Relaxed crystal structures

Ca3Cr2Ti3O12 (Ia-3d), relaxed in r2SCAN+U:
{"group": "Ia-3d", "cell": {"a": 12.458}, "sites": [["Ca", "24c", 0.125, 0, 0.25], ["Cr", "16a", 0, 0, 0], ["Ti", "24d", 0.375, 0, 0.25], ["O", "96h", 0.0319, 0.0501, 0.649]]}
